Relaxed point defects in CaHfO3 (Pnma)

Each is one defect in a periodic cell, named by the atoms that it adds and removes. Nearby atoms may have rearranged, and its site needn't be the most stable one. Unless it was free, the lattice is the bulk crystal's, which may come from another functional.

N in place of one O atom (Ca16Hf16NO47, charge +1, atomic moments summing to 1.4 μB), loosely relaxed in r2SCAN:
80
Lattice="0 0 11.1101 -5.7344 -7.9689 5.5551 5.7344 -7.9689 5.5551" pbc="T T T"
O 0.219 -1.965 3.327
O 1.709 -4.381 3.882
O -1.164 -4.401 4.43
Ca 0.282 -5.963 5.489
Hf -2.862 -7.96 5.562
Hf -2.858 -3.973 5.551
Ca -0.268 -1.972 5.618
O -3.062 -5.967 6.102
O 2.659 -5.977 6.094
O -4.597 -8.367 6.674
O 1.129 -8.378 6.65
O 1.173 -3.551 6.666
O 3.945 -8.475 7.182
O -1.701 -3.573 7.22
O -1.747 -8.355 7.268
O -0.186 -5.965 7.781
Ca -3.146 -10.014 8.247
Hf 5.572 -8 8.222
Hf -0.006 -11.948 8.342
Ca 2.55 -10.011 8.262
Hf 0.003 -7.966 8.334
Hf 0.01 -3.967 8.321
Ca -2.498 -5.905 8.356
Ca 3.107 -5.929 8.397
O 0.203 -9.952 8.885
O 0.216 -1.983 8.872
O 1.704 -12.354 9.449
O 1.695 -7.527 9.449
O 1.705 -4.373 9.448
N -4.078 -7.638 9.471
O -1.157 -12.36 10.005
O -1.169 -7.518 10.012
O 4.582 -7.533 9.975
O -1.166 -4.393 9.983
O 3.076 -9.954 10.55
O -2.65 -9.935 10.554
Ca 0.294 -13.943 11.023
Ca 0.295 -5.951 11.036
Hf -2.863 -11.947 11.109
Hf 2.867 -7.963 11.102
Ca -0.297 -2.019 11.143
Ca -0.242 -9.999 11.183
Hf -2.749 -7.977 11.248
O -3.074 -5.995 11.67
O 2.668 -5.972 11.661
O 1.181 -11.541 12.241
O -4.557 -8.357 12.195
O 1.177 -8.399 12.23
O 1.158 -3.563 12.219
O 4.055 -8.385 12.75
O -1.697 -11.541 12.776
O -1.706 -3.576 12.759
O -1.674 -8.452 12.853
O -0.242 -13.967 13.312
O -0.208 -5.981 13.334
Ca 2.598 -9.949 13.782
Hf 0.006 -11.964 13.892
Ca -3.146 -10.002 13.862
Hf -5.73 -7.964 13.891
Hf 0.029 -7.973 13.911
Hf -0.001 -3.99 13.88
Ca -2.579 -5.954 13.991
Ca 3.153 -5.961 13.957
O 0.244 -9.977 14.455
O 1.683 -12.48 15.017
O -4.029 -7.541 15.009
O 1.713 -7.525 14.985
O -1.173 -12.364 15.546
O -1.153 -7.552 15.569
O 4.571 -7.567 15.554
O -2.658 -9.953 16.141
O 3.04 -9.977 16.079
Hf 2.835 -7.976 16.635
Ca 0.231 -13.902 16.655
Hf 2.859 -11.957 16.654
Hf -2.867 -11.949 16.673
Ca -0.283 -9.971 16.733
O 1.16 -11.544 17.779
O -1.698 -11.54 18.328
O -0.213 -13.939 18.917

N in place of one O atom (Ca16Hf16NO47, charge +3), loosely relaxed in r2SCAN:
80
Lattice="0 0 11.1101 -5.7344 -7.9689 5.5551 5.7344 -7.9689 5.5551" pbc="T T T"
O 0.317 -2.008 3.476
O 1.734 -4.441 3.89
O -1.13 -4.375 4.436
Hf -2.752 -7.913 5.515
Ca 0.287 -5.944 5.518
Hf 2.88 -4.021 5.555
Ca -0.268 -2.061 5.751
O -2.96 -5.932 5.993
O 2.677 -6.017 6.105
O 1.134 -8.393 6.677
O 1.215 -3.601 6.703
O -4.553 -8.021 6.913
O 3.932 -8.557 7.201
O -1.717 -8.381 7.221
O -1.677 -3.563 7.223
O -0.148 -5.962 7.805
N -4.492 -7.035 8.019
Ca 2.462 -10.081 8.238
Ca -3.062 -10.032 8.282
Hf -0.026 -7.969 8.339
Ca -2.472 -5.814 8.312
Hf 0.021 -3.979 8.339
Hf -0.024 -11.948 8.356
Ca 3.01 -5.893 8.42
Hf 5.35 -8.245 8.473
O 0.242 -1.985 8.827
O 0.158 -9.951 8.897
O 1.712 -12.299 9.446
O 1.634 -7.499 9.5
O 1.702 -4.34 9.481
O -1.329 -7.505 9.937
O -1.133 -12.344 10.035
O 4.537 -7.436 10.047
O -1.15 -4.347 10.009
O 3.129 -9.916 10.504
O -2.673 -9.952 10.599
Ca 0.34 -13.945 10.935
Ca 0.24 -5.986 11.003
Hf 2.897 -11.909 11.092
Hf 2.815 -7.968 11.144
Hf -2.876 -4.019 11.125
Ca -0.356 -2.066 11.078
Ca -0.236 -10.089 11.18
Hf 2.848 -3.983 11.161
Hf -2.761 -8.017 11.312
O -3.089 -6.024 11.663
O 2.604 -5.961 11.693
O -4.634 -8.294 12.096
O 1.134 -8.446 12.218
O 1.221 -11.557 12.279
O 1.174 -3.439 12.271
O -1.659 -11.694 12.802
O 4.017 -8.357 12.786
O -1.697 -3.61 12.789
O -1.713 -8.467 12.862
O 0.072 -14.134 13.3
O -0.197 -5.997 13.321
Ca 2.623 -9.948 13.821
Hf 0.045 -11.918 13.948
Ca -3.105 -10.107 13.923
Hf -5.722 -7.975 13.888
Hf 0.053 -7.965 13.897
Hf 0.03 -4.027 13.892
Ca 3.164 -6.01 13.96
Ca -2.585 -5.903 13.997
O 0.216 -9.991 14.461
O 1.732 -7.588 14.969
O -4.036 -7.546 15.036
O 1.674 -12.487 15.055
O -1.198 -12.372 15.537
O 4.6 -7.636 15.59
O -1.111 -7.544 15.556
O 3.028 -10.005 16.109
O -2.698 -9.93 16.188
Hf 2.826 -7.998 16.644
Ca 0.221 -13.858 16.729
Ca -0.277 -9.979 16.768
O 1.15 -11.574 17.794
O -1.691 -11.558 18.334
O -0.209 -13.942 18.984

N in place of one O atom (Ca16Hf16NO47, charge +2, atomic moments summing to 0.7 μB), loosely relaxed in r2SCAN:
80
Lattice="0 0 11.1101 -5.7344 -7.9689 5.5551 5.7344 -7.9689 5.5551" pbc="T T T"
O 0.803 -1.284 3.763
O 1.711 -4.346 3.874
O -1.085 -4.273 4.4
Ca 0.274 -5.953 5.511
Hf -2.843 -3.962 5.539
Ca -0.283 -2.035 5.757
O 2.659 -6.019 6.104
O -3.005 -5.948 6.07
O 1.138 -8.419 6.646
O -4.654 -8.256 6.602
O 1.194 -3.612 6.699
O 3.992 -8.575 7.163
O -1.741 -8.38 7.224
O -1.676 -3.551 7.196
O -0.202 -5.985 7.779
Hf 5.537 -7.796 8.122
Ca 2.54 -10.058 8.231
Ca -2.932 -10.082 8.327
Hf -0.005 -7.991 8.299
Hf -0.01 -3.994 8.34
Hf 0.01 -0.016 8.336
Ca -2.533 -5.98 8.358
Ca 3.042 -5.856 8.418
O 0.173 -9.978 8.86
O 0.184 -2.006 8.86
O 1.737 -12.361 9.435
N -4.244 -8.053 9.499
O 1.625 -7.505 9.467
O 1.649 -4.375 9.517
O -1.258 -7.554 9.932
O 4.465 -7.392 9.855
O -1.154 -12.402 9.977
O -1.191 -4.463 9.964
O 3.108 -9.931 10.512
O -2.541 -10.01 10.626
Ca 0.337 -13.956 10.949
Ca 0.271 -6.067 10.933
Hf -2.835 -11.982 11.132
Hf 2.87 -7.945 11.069
Hf -2.87 -4.021 11.074
Hf 2.853 -3.969 11.139
Ca -0.294 -1.994 11.14
Ca -0.214 -10.008 11.163
Hf -2.784 -8.041 11.229
O -3.099 -6.045 11.62
O 2.625 -5.951 11.687
O 1.22 -11.509 12.246
O -4.537 -8.436 12.249
O 1.18 -8.398 12.222
O 1.218 -3.381 12.347
O 4.079 -8.376 12.697
O -1.639 -3.574 12.737
O -1.706 -11.557 12.805
O -1.679 -8.443 12.837
O -0.269 -13.873 13.205
O -0.202 -6.011 13.253
Ca -3.158 -10.012 13.849
Ca 2.627 -9.934 13.757
Hf 0.03 -4.175 13.802
Hf 0.009 -11.929 13.894
Hf 0.031 -8.021 13.912
Ca -2.629 -6.023 13.947
Ca 3.189 -5.99 13.97
O 0.263 -9.97 14.47
O 1.658 -12.526 15.018
O -4.035 -7.542 14.996
O 1.705 -7.52 14.986
O -1.192 -12.334 15.541
O 4.553 -7.586 15.538
O -1.169 -7.502 15.521
O 3.035 -10.009 16.056
O -2.661 -9.947 16.125
Ca 0.208 -13.911 16.628
Hf 2.828 -8.005 16.626
Ca -0.28 -10.021 16.745
Hf -2.861 -7.969 16.654
O 1.199 -11.568 17.787
O -1.637 -11.573 18.291
O -0.182 -13.964 18.906
Hf 0.023 -11.985 19.441

N in place of one O atom (Ca40Hf40NO119, charge -1), loosely relaxed in r2SCAN:
200
Lattice="5.7344 7.9689 -11.1101 5.7344 -7.9689 -11.1101 -11.4688 7.9689 -5.5551" pbc="T T T"
Hf 5.725 3.986 -24.995
Ca 2.561 6.037 -25.028
Hf 0.052 7.999 -24.978
O 0.149 5.957 -24.483
O -1.208 8.406 -23.355
O 4.566 3.54 -23.337
O 3.096 5.954 -22.748
Ca 6.017 1.985 -22.292
Hf -2.859 3.985 -22.219
Hf 2.87 3.98 -22.218
Ca -0.251 6.009 -22.176
O 2.656 1.984 -21.656
O 8.381 1.996 -21.673
O -3.086 9.961 -21.649
O 1.158 4.407 -21.11
O 1.191 7.523 -21.05
O 9.726 -0.428 -20.58
O -1.706 4.404 -20.55
O -1.701 7.549 -20.555
O 4.026 4.385 -20.542
O -0.206 1.991 -19.998
O 5.53 1.989 -19.997
O -0.204 9.958 -19.998
Ca -3.15 5.978 -19.519
Ca 2.587 5.992 -19.534
Hf 5.731 -0.004 -19.444
Ca -2.579 1.993 -19.365
Ca 3.154 1.993 -19.37
Ca 8.889 1.96 -19.378
Hf 0.001 3.99 -19.443
Hf 5.738 3.982 -19.44
Hf 0.005 7.966 -19.438
Ca -2.578 9.961 -19.364
O 0.201 5.972 -18.87
O 1.702 0.421 -18.329
O 7.42 0.422 -18.318
O 7.442 3.546 -18.329
O -4.032 3.564 -18.333
O 1.7 3.552 -18.327
O -4.03 8.393 -18.329
O 1.696 8.403 -18.308
O -4.03 11.527 -18.33
O -1.166 0.424 -17.785
O 4.565 0.421 -17.779
O -1.166 3.558 -17.78
O 4.573 3.558 -17.773
O -1.165 8.393 -17.77
O -1.164 11.529 -17.776
O 8.813 -1.993 -17.21
O -2.664 5.976 -17.227
O 3.072 5.976 -17.224
Hf -2.879 -0.006 -16.666
Hf 2.864 -0.002 -16.664
Hf 8.603 0.004 -16.665
Ca -5.456 1.98 -16.742
Ca 0.278 1.988 -16.737
Ca 6.018 1.986 -16.738
Hf -2.871 3.982 -16.666
Hf 2.864 3.985 -16.67
Hf 8.604 3.975 -16.668
Hf -2.868 7.967 -16.664
Hf 2.868 7.968 -16.661
Ca -5.448 9.967 -16.736
Ca 0.285 9.96 -16.737
Hf -2.871 11.961 -16.657
Ca 5.451 -1.994 -16.593
Ca -0.29 5.973 -16.588
Ca 5.45 5.976 -16.592
O -3.076 1.992 -16.124
O 2.659 1.991 -16.11
O -3.072 9.961 -16.108
O 6.897 -3.564 -15.551
O -4.598 -0.422 -15.606
O 1.168 -0.429 -15.551
O -4.569 4.413 -15.552
O 1.164 4.407 -15.55
O 6.898 4.409 -15.55
O -4.572 7.543 -15.553
O -4.585 12.359 -15.565
O 6.893 -0.429 -15.548
O 1.162 7.54 -15.549
O 4.029 -3.556 -15.001
O -1.691 -0.424 -15.018
O 4.031 -0.424 -15.001
O -1.699 4.416 -15.01
O 4.031 4.407 -15.004
O -1.711 7.54 -14.999
O 4.029 7.535 -15
O -1.712 12.386 -14.995
O -5.981 2.012 -14.478
O -5.947 9.952 -14.451
O -0.216 9.961 -14.45
O -0.203 1.989 -14.444
O 5.525 1.991 -14.444
Ca 2.576 -1.992 -13.961
Ca -3.158 5.967 -13.952
Ca 2.576 5.975 -13.961
Hf 5.732 -3.986 -13.888
Hf -0.002 -0.001 -13.879
Hf 5.735 0 -13.887
Hf -5.742 3.977 -13.893
Hf -0.006 3.977 -13.887
Hf 5.735 3.985 -13.884
Hf -5.737 7.967 -13.889
Hf -0.002 7.969 -13.886
Hf -5.738 11.95 -13.891
Ca -2.604 1.978 -13.814
Ca 3.151 1.992 -13.817
Ca -2.589 9.962 -13.812
O 0.207 -1.996 -13.332
O 5.94 -1.993 -13.33
O -5.537 5.978 -13.335
O 0.202 5.974 -13.335
O 5.938 5.976 -13.326
O 1.701 -4.405 -12.778
N -4.026 0.401 -12.78
O 1.722 0.414 -12.788
O -4.032 3.59 -12.773
O 1.699 3.554 -12.779
O -4.032 8.39 -12.774
O 1.691 8.396 -12.782
O -4.042 11.522 -12.766
O 4.567 -4.409 -12.225
O -1.107 0.399 -12.191
O 4.579 0.423 -12.219
O -6.895 3.561 -12.222
O -1.16 3.567 -12.218
O 4.563 3.555 -12.23
O -6.896 8.388 -12.221
O -1.169 8.39 -12.224
O 4.557 8.398 -12.239
O -6.906 11.513 -12.228
O 3.076 -1.992 -11.675
O -2.659 5.978 -11.663
O 3.06 5.97 -11.678
Hf -2.893 0.012 -11.161
Ca -5.427 1.96 -11.21
Ca 0.28 1.99 -11.17
Ca -5.449 9.962 -11.182
Hf 2.86 -3.982 -11.108
Hf 2.867 -0.002 -11.114
Hf -2.868 3.976 -11.102
Hf 2.859 3.982 -11.115
Hf -2.87 7.965 -11.109
Hf 2.864 7.965 -11.103
Ca -0.297 -1.963 -11.03
Ca 5.447 -1.994 -11.036
Ca -6.019 5.969 -11.042
Ca -0.289 5.97 -11.043
Ca 5.429 5.982 -11.018
O 2.654 1.988 -10.56
O -3.054 2.007 -10.521
O -8.806 9.96 -10.545
O 1.158 -3.554 -9.997
O 1.18 -0.425 -9.984
O -4.564 4.423 -9.985
O 1.16 4.404 -9.998
O -4.577 7.543 -9.999
O 1.141 7.55 -10.007
O 4.027 -3.54 -9.453
O 4.033 -0.426 -9.45
O 4.017 4.385 -9.452
O -1.678 -0.44 -9.411
O -7.438 4.404 -9.444
O -1.695 4.422 -9.444
O -7.438 7.541 -9.446
O -1.714 7.545 -9.44
O -0.196 1.993 -8.874
Ca 2.584 -1.985 -8.401
Ca -8.885 5.974 -8.408
Ca -3.156 5.973 -8.406
Ca 2.605 5.982 -8.4
Hf -0.01 -0.01 -8.331
Ca -2.577 1.975 -8.258
Ca 3.146 1.994 -8.265
Hf -5.734 3.978 -8.335
Hf 0.002 3.987 -8.33
Hf -5.739 7.966 -8.332
O 0.223 -2.001 -7.761
O -5.527 5.974 -7.772
O 0.213 5.977 -7.772
O 1.713 0.426 -7.211
O -4.03 3.557 -7.217
O 1.703 3.561 -7.212
O -9.76 8.393 -7.237
O -1.157 0.423 -6.65
O -1.162 3.564 -6.664
O 3.074 -1.997 -6.106
O -8.391 5.974 -6.122
O -2.662 5.974 -6.111
Hf 2.866 -0.001 -5.555
Ca 0.291 1.993 -5.629
Hf -2.869 3.981 -5.554
Ca -6.025 5.981 -5.481
O -3.073 1.992 -4.989
O 1.161 -0.428 -4.442
O -4.576 4.404 -4.443
O -0.209 1.992 -3.337
Hf -0.002 -0.002 -2.777
Ca -2.586 1.988 -2.696

N in place of one O atom (Ca40Hf40NO119, atomic moments summing to 0.7 μB), relaxed in r2SCAN:
200
Lattice="5.7344 7.9689 -11.1101 5.7344 -7.9689 -11.1101 -11.4688 7.9689 -5.5551" pbc="T T T"
Ca 2.587 6.01 -25.06
Hf -0.058 7.966 -25.052
O 0.218 5.994 -24.437
O -1.226 8.401 -23.38
O 4.568 3.559 -23.335
O 3.08 5.98 -22.761
Ca 6.009 1.99 -22.292
Hf 2.867 3.985 -22.218
Hf -2.866 11.947 -22.218
Ca -0.278 5.982 -22.146
O 2.659 1.989 -21.667
O 8.387 1.985 -21.669
O -3.082 9.957 -21.659
O 1.161 4.402 -21.105
O 1.185 7.524 -21.08
O 9.715 -0.46 -20.583
O -1.705 4.407 -20.556
O 4.032 4.404 -20.554
O -1.693 7.546 -20.571
O -0.208 1.989 -19.999
O 5.522 1.991 -19.998
O -0.205 9.955 -19.995
Ca -3.15 5.979 -19.518
Ca 2.578 5.962 -19.503
Hf 5.723 -0.003 -19.448
Ca -2.582 1.992 -19.372
Ca 3.146 1.99 -19.372
Ca 8.86 1.992 -19.37
Hf -0.004 3.981 -19.442
Hf 5.733 3.983 -19.437
Hf 0.003 7.965 -19.438
Ca -2.582 9.959 -19.37
O 0.199 5.971 -18.88
O 1.698 0.422 -18.326
O 7.413 0.42 -18.326
O -4.034 3.559 -18.33
O 1.7 3.559 -18.327
O 7.434 3.555 -18.323
O -4.031 8.391 -18.331
O 1.704 8.393 -18.323
O -4.033 11.529 -18.327
O -1.168 0.417 -17.783
O 4.56 0.421 -17.782
O -1.167 3.557 -17.779
O 4.567 3.557 -17.778
O -1.165 8.388 -17.778
O -1.166 11.528 -17.78
O 8.804 -1.996 -17.223
O -2.664 5.975 -17.222
O 3.072 5.973 -17.215
Ca -5.451 1.987 -16.754
Hf -2.879 -0.004 -16.672
Hf 2.864 -0.003 -16.665
Hf 8.59 -0.003 -16.671
Ca 0.279 1.986 -16.738
Ca 6.011 1.986 -16.736
Hf -2.87 3.982 -16.667
Hf 2.865 3.979 -16.663
Hf -2.87 7.968 -16.667
Hf 2.868 7.968 -16.662
Ca -5.451 9.96 -16.736
Ca 0.282 9.96 -16.737
Hf -2.868 11.954 -16.663
Ca 5.447 -1.995 -16.596
Ca -0.288 5.972 -16.593
Ca 5.45 5.972 -16.588
O -3.075 1.989 -16.114
O 2.657 1.988 -16.107
O -3.076 9.96 -16.107
O 6.898 -3.562 -15.552
O -4.615 -0.418 -15.609
O 6.89 -0.429 -15.551
O 6.898 4.403 -15.551
O -4.572 7.544 -15.552
O 1.159 7.543 -15.554
O -4.574 12.377 -15.553
O 1.162 -0.43 -15.549
O -4.568 4.406 -15.547
O 1.163 4.405 -15.55
O 4.031 -3.561 -15.003
O -1.707 -0.401 -14.999
O 4.028 -0.427 -15.001
O -1.703 4.399 -15.003
O 4.03 4.401 -15.001
O -1.708 7.54 -15.005
O 4.028 7.542 -15.001
O -1.704 12.384 -15.002
O -5.961 1.986 -14.469
O -0.199 1.989 -14.44
O 5.525 1.988 -14.443
O -5.935 9.962 -14.438
O -0.216 9.961 -14.447
Ca 2.585 -1.997 -13.957
Ca -3.149 5.974 -13.966
Ca 2.579 5.973 -13.971
Hf 5.734 -3.984 -13.89
Hf 0.009 -0.005 -13.881
Hf 5.733 -0.004 -13.887
Hf -5.734 3.974 -13.886
Hf 0.002 3.984 -13.885
Hf 5.735 3.979 -13.89
Hf -5.732 7.965 -13.886
Hf -0.008 7.968 -13.893
Hf -5.729 11.955 -13.89
Hf -0.004 11.952 -13.89
Ca -2.543 1.978 -13.839
Ca 3.152 1.989 -13.815
Ca -2.588 9.962 -13.814
O 0.207 -1.995 -13.331
O 5.941 -1.995 -13.33
O -5.521 5.965 -13.331
O 0.202 5.975 -13.334
O 5.941 5.974 -13.342
O 1.7 -4.408 -12.774
N -4.068 0.391 -12.751
O 1.713 0.418 -12.773
O -4.034 3.51 -12.773
O 1.702 3.555 -12.772
O -4.032 8.391 -12.776
O 1.692 8.397 -12.788
O -4.034 11.534 -12.771
O 4.568 -4.41 -12.227
O -1.129 0.419 -12.196
O 4.573 0.42 -12.221
O -6.9 3.554 -12.226
O -1.166 3.556 -12.227
O 4.571 3.561 -12.224
O -6.893 8.388 -12.222
O -1.17 8.387 -12.227
O 4.559 8.388 -12.233
O -6.896 11.536 -12.227
O 3.073 -1.997 -11.663
O -2.671 5.966 -11.671
O 3.059 5.969 -11.686
Ca -5.462 1.948 -11.193
Ca 0.295 1.999 -11.174
Ca -5.451 9.962 -11.181
Hf 2.867 -3.991 -11.11
Hf -2.822 0.005 -11.058
Hf 2.871 -0.004 -11.106
Hf -2.873 3.973 -11.111
Hf 2.866 3.983 -11.112
Ca 5.435 5.961 -11.061
Hf -8.598 7.966 -11.107
Hf -2.873 7.964 -11.112
Hf 2.846 7.962 -11.128
Ca -0.27 -1.999 -11.033
Ca 5.451 -1.998 -11.037
Ca -6.018 5.97 -11.037
Ca -0.295 5.968 -11.041
O 2.667 1.99 -10.551
O -8.802 9.961 -10.554
O -3.051 1.988 -10.524
O 1.167 -3.568 -9.99
O 1.173 -0.428 -9.986
O -4.569 4.406 -9.997
O 1.161 4.402 -9.997
O -4.575 7.543 -9.998
O 1.141 7.545 -10.009
O -1.704 4.403 -9.45
O 4.034 -3.57 -9.446
O -1.683 -0.451 -9.401
O 4.036 -0.428 -9.444
O -7.438 4.402 -9.446
O 4.033 4.411 -9.448
O -7.438 7.539 -9.446
O -1.715 7.54 -9.448
O -0.205 1.987 -8.882
Ca 2.591 -2 -8.401
Ca -8.886 5.972 -8.408
Ca -3.154 5.971 -8.406
Ca 2.562 5.965 -8.405
Hf 0.015 -0.004 -8.315
Ca 3.157 1.995 -8.257
Hf -5.734 3.978 -8.336
Hf -0.004 3.98 -8.332
Hf -5.736 7.965 -8.333
Ca -2.576 1.995 -8.234
O 0.222 -1.998 -7.763
O -5.527 5.972 -7.781
O 0.196 5.973 -7.78
O 1.716 0.428 -7.214
O -4.032 3.56 -7.216
O 1.702 3.563 -7.219
O -9.763 8.396 -7.233
O -1.156 0.423 -6.655
O -1.166 3.56 -6.667
O 3.077 -1.997 -6.108
O -8.393 5.975 -6.114
O -2.663 5.974 -6.112
Ca 0.289 1.995 -5.623
Hf -2.871 3.985 -5.553
Hf 2.869 3.985 -5.556
Ca -6.019 5.976 -5.489
O -3.076 1.992 -4.998
O 1.163 -0.424 -4.445
O -4.572 4.407 -4.441
O -0.208 1.992 -3.334
Hf -0.002 -0.001 -2.782
Ca -2.584 1.993 -2.707
